Relaxed structures: I222 Ag2BaSnS4(001) on Fd-3m Y2Ti2O7(100)

1 cell of Ag2BaSnS4(001) on 1 of Y2Ti2O7(100), with [100] along [011]; the film is strained by +4.1% and −0.3% in the plane and −1.9% along its normal. The learned potential PET-MAD placed the film on the substrate, for up to three pairs of terminations. DFT then relaxed up to 6 Å on each side of the interface, with the rest of the substrate held and the rest of the film rigid, and the same atoms of each slab alone.

The interface (12 Ag, 6 Ba, 56 O, 24 S, 6 Sn, 16 Ti and 16 Y atoms), relaxed in r2SCAN+rVV10:
136
Lattice="7.1271 0 0 0 7.1271 0 0 0 60.48" pbc="T T F"
O 1.925 5.839 7.621
Y 2.168 3.989 8.874
Ti 1.789 7.102 8.875
O 2.769 1.557 9.36
O 0.155 0.417 9.486
O 0.303 3.689 9.783
O 4.84 6.044 9.923
O 2.008 5.826 10.153
O 3.584 3.689 10.512
Y 6.817 5.609 10.757
Ti 3.458 1.916 11.144
Y 7.096 2.03 11.153
Ti 3.726 5.542 11.195
O 3.562 0.151 12.059
O 5.071 2.2 12.133
O 2.003 2.161 12.181
O 7.112 0.076 12.308
O 5.132 5.122 12.38
O 2.234 5.06 12.529
O 7.118 3.546 12.945
Y 5.387 0.023 13.648
Ti 1.793 3.687 13.63
Y 1.768 7.095 13.59
Ti 5.38 3.6 13.656
O 3.564 3.564 14.435
O 3.564 0 14.889
O 1.461 2.103 14.889
O 5.666 2.103 14.889
O 1.461 5.024 14.889
O 5.666 5.024 14.889
O 0 0 15.342
Ti 0 1.782 16.148
Y 3.564 1.782 16.148
Ti 0 5.345 16.148
Y 3.564 5.345 16.148
O 0 3.564 16.954
O 1.461 1.461 17.408
O 5.666 1.461 17.408
O 3.564 3.564 17.408
O 1.461 5.666 17.408
O 5.666 5.666 17.408
O 3.564 0 17.862
Ti 1.782 0 18.668
Ti 5.345 0 18.668
Y 1.782 3.564 18.668
Y 5.345 3.564 18.668
O 0 0 19.474
O 2.103 1.461 19.928
O 5.024 1.461 19.928
O 0 3.564 19.928
O 2.103 5.666 19.928
O 5.024 5.666 19.928
O 3.564 3.564 20.382
Y 0 1.782 21.188
Ti 3.564 1.782 21.188
Y 0 5.345 21.188
Ti 3.564 5.345 21.188
O 3.564 0 21.994
O 0 0 22.448
O 2.103 2.103 22.448
O 5.024 2.103 22.448
O 2.103 5.024 22.448
O 5.024 5.024 22.448
O 0 3.564 22.902
Y 1.807 0.01 23.695
Y 5.335 0.056 23.73
Ti 5.35 3.448 23.714
Ti 1.796 3.542 23.676
O 3.548 3.55 24.442
O 1.527 2.051 24.933
O 5.719 2.088 24.875
O 3.556 7.109 25.001
O 5.559 5.028 25.075
O 1.52 4.992 25.15
O 0.009 7.047 25.284
Y 3.544 5.166 26.106
Ti 7.013 5.279 26.139
Ti 0.179 1.639 26.214
Y 3.349 1.66 26.45
O 7.102 3.507 26.807
O 5.651 1.338 27.331
O 1.416 1.244 27.404
O 3.826 3.56 27.569
O 6.345 5.764 27.817
O 3.651 6.758 27.788
Ti 5.199 0.015 28.547
Y 5.757 3.251 28.534
Ag 2.792 4.084 29.643
O 4.96 1.393 29.779
S 0.81 2.941 30.365
S 4.823 5.333 30.496
Ba 3.32 0.982 31.63
Sn 6.655 4.364 31.819
S 0.96 5.915 32.95
S 5.273 3.058 33.285
Ag 3.1 4.538 33.523
Ag 6.739 0.907 34.132
S 1.744 2.321 34.333
S 4.568 6.647 34.347
Sn 3.184 0.955 35.697
Ba 6.749 4.519 35.697
S 4.636 2.329 37.053
S 1.734 6.708 37.055
Ag 6.749 0.956 37.209
Ag 3.188 4.519 38.151
S 1.069 3.148 38.306
S 5.305 5.895 38.303
Ba 3.185 0.955 39.663
Sn 6.747 4.519 39.663
S 5.297 3.144 41.021
S 1.072 5.893 41.019
Ag 3.185 4.519 41.175
Ag 6.751 0.956 42.118
S 1.742 2.332 42.269
S 4.632 6.712 42.272
Sn 3.184 0.955 43.63
Ba 6.749 4.519 43.629
S 4.636 2.329 44.985
S 1.734 6.708 44.987
Ag 6.749 0.956 45.142
Ag 3.188 4.519 46.084
S 1.069 3.148 46.238
S 5.305 5.895 46.236
Ba 3.185 0.955 47.595
Sn 6.747 4.519 47.596
S 5.349 3.093 48.93
S 1.024 5.942 48.933
Ag 3.176 4.505 49.296
Ag 6.745 0.953 49.782
S 1.818 2.388 50.246
S 4.552 6.639 50.235
Ba 6.748 4.513 51.439
Sn 3.19 0.947 51.663
Ag 6.755 0.944 52.752
S 4.793 2.286 52.869
S 1.59 6.733 52.877

The strained slab of I222 Ag2BaSnS4(001) alone (12 Ag, 6 Ba, 24 S and 6 Sn atoms), relaxed in r2SCAN+rVV10:
48
Lattice="7.1271 0 0 0 7.1271 0 0 0 35.84" pbc="T T F"
S 1.228 3.178 6.696
S 5.151 5.862 6.695
Ag 3.19 4.519 6.843
Sn 6.753 4.519 7.899
Ba 3.189 0.955 8.105
S 5.382 3.08 9.315
S 0.998 5.955 9.317
Ag 3.189 4.517 9.797
Ag 6.753 0.954 10.268
S 1.792 2.373 10.634
S 4.589 6.659 10.633
Sn 3.19 0.951 11.971
Ba 6.755 4.514 11.97
S 4.642 2.324 13.327
S 1.74 6.703 13.329
Ag 6.755 0.951 13.483
Ag 3.194 4.515 14.425
S 1.075 3.143 14.58
S 5.312 5.89 14.577
Ba 3.191 0.951 15.937
Sn 6.753 4.514 15.937
S 5.304 3.14 17.295
S 1.078 5.888 17.293
Ag 3.191 4.515 17.449
Ag 6.758 0.951 18.391
S 1.748 2.327 18.543
S 4.639 6.707 18.546
Sn 3.19 0.951 19.904
Ba 6.755 4.514 19.903
S 4.642 2.324 21.259
S 1.74 6.703 21.261
Ag 6.755 0.951 21.415
Ag 3.194 4.515 22.358
S 1.075 3.143 22.512
S 5.312 5.89 22.509
Ba 3.191 0.951 23.869
Sn 6.753 4.514 23.87
S 5.355 3.088 25.204
S 1.03 5.937 25.207
Ag 3.182 4.5 25.57
Ag 6.751 0.949 26.056
S 1.825 2.383 26.52
S 4.558 6.635 26.509
Ba 6.754 4.508 27.713
Sn 3.196 0.942 27.937
Ag 6.762 0.939 29.026
S 4.8 2.282 29.143
S 1.596 6.728 29.151

The interface (12 Ag, 6 Ba, 56 O, 24 S, 6 Sn, 16 Ti and 16 Y atoms), relaxed in r2SCAN+rVV10:
136
Lattice="7.1271 0 0 0 7.1271 0 0 0 60.48" pbc="T T F"
O 1.437 1.555 7.518
O 1.432 5.567 7.521
Y 1.88 3.56 8.443
Ti 1.342 7.125 8.432
O 6.942 0.001 9.564
O 2.249 1.294 9.848
O 0.252 3.563 9.773
O 2.248 5.834 9.85
O 3.549 3.562 10.263
Y 0.084 1.777 10.947
Y 0.085 5.354 10.945
Ti 3.37 1.833 11.124
Ti 3.372 5.287 11.122
O 3.602 0 11.896
O 5.123 2.097 12.082
O 5.124 5.031 12.081
O 0.037 -0.001 12.313
O 2.043 2.11 12.317
O 2.044 5.018 12.318
O 0.022 3.562 12.84
Ti 5.426 3.565 13.428
Y 5.338 0.001 13.453
Y 1.76 0 13.561
Ti 1.798 3.564 13.669
O 3.564 3.564 14.333
O 3.564 0 14.787
O 1.461 2.103 14.787
O 5.666 2.103 14.787
O 1.461 5.024 14.787
O 5.666 5.024 14.787
O 0 0 15.241
Ti 0 1.782 16.047
Y 3.564 1.782 16.047
Ti 0 5.345 16.047
Y 3.564 5.345 16.047
O 0 3.564 16.853
O 1.461 1.461 17.307
O 5.666 1.461 17.307
O 3.564 3.564 17.307
O 1.461 5.666 17.307
O 5.666 5.666 17.307
O 3.564 0 17.761
Ti 1.782 0 18.567
Ti 5.345 0 18.567
Y 1.782 3.564 18.567
Y 5.345 3.564 18.567
O 0 0 19.373
O 2.103 1.461 19.827
O 5.024 1.461 19.827
O 0 3.564 19.827
O 2.103 5.666 19.827
O 5.024 5.666 19.827
O 3.564 3.564 20.28
Y 0 1.782 21.086
Ti 3.564 1.782 21.086
Y 0 5.345 21.086
Ti 3.564 5.345 21.086
O 3.564 0 21.892
O 0 0 22.346
O 2.103 2.103 22.346
O 5.024 2.103 22.346
O 2.103 5.024 22.346
O 5.024 5.024 22.346
O 0 3.564 22.8
Ti 5.335 3.553 23.513
Y 5.329 0.04 23.604
Ti 1.83 3.616 23.638
Y 1.791 7.126 23.651
O 3.572 3.538 24.223
O 3.576 0.078 24.813
O 5.571 5.048 24.805
O 1.558 2.125 25.038
O 5.582 2.118 24.972
O 1.587 5.047 25.023
O 0.011 0.003 25.113
Ti 6.965 5.332 25.924
Ti 7.101 1.859 26.049
Y 3.565 1.991 26.122
Y 3.724 5.532 26.298
O 7.091 3.621 26.791
O 4 3.69 27.341
O 5.847 5.803 27.255
O 3.832 0.28 27.461
O 6.957 1.055 27.601
Ti 5.42 0.31 28.536
Y 5.68 4.001 28.762
O 5.068 1.84 29.408
O 5.701 6.152 29.758
S 2.664 5.982 30.169
Ag 1.482 0.905 30.439
S 0.261 2.948 30.663
Sn 1.634 4.567 31.788
Ba 5.146 0.723 31.857
S 3.075 3.1 33.074
S 0.291 5.923 33.259
Ag 1.641 0.995 33.462
Ag 5.213 4.45 34.255
S 6.578 2.311 34.447
S 3.786 6.561 34.489
Sn 5.211 0.865 35.803
Ba 1.648 4.427 35.803
S 3.837 2.315 37.161
S 6.585 6.54 37.159
Ag 5.212 4.427 37.315
Ag 1.648 0.861 38.257
S 0.277 2.98 38.412
S 3.024 5.871 38.409
Ba 5.211 0.864 39.769
Sn 1.647 4.429 39.769
S 3.021 2.977 41.125
S 0.273 5.878 41.127
Ag 1.648 0.864 41.281
Ag 5.212 4.425 42.223
S 6.587 2.307 42.375
S 3.84 6.544 42.378
Sn 5.211 0.865 43.736
Ba 1.648 4.427 43.735
S 3.837 2.315 45.093
S 6.585 6.54 45.091
Ag 5.212 4.427 45.247
Ag 1.648 0.861 46.19
S 0.277 2.98 46.344
S 3.024 5.871 46.342
Ba 5.211 0.864 47.701
Sn 1.647 4.429 47.702
S 3.07 3.025 49.039
S 0.222 5.827 49.036
Ag 1.634 0.873 49.402
Ag 5.209 4.431 49.888
S 3.768 6.624 50.341
S 6.644 2.231 50.352
Ba 1.641 4.428 51.545
Sn 5.202 0.859 51.769
Ag 5.2 4.421 52.858
S 3.862 2.459 52.983
S 6.542 6.382 52.975
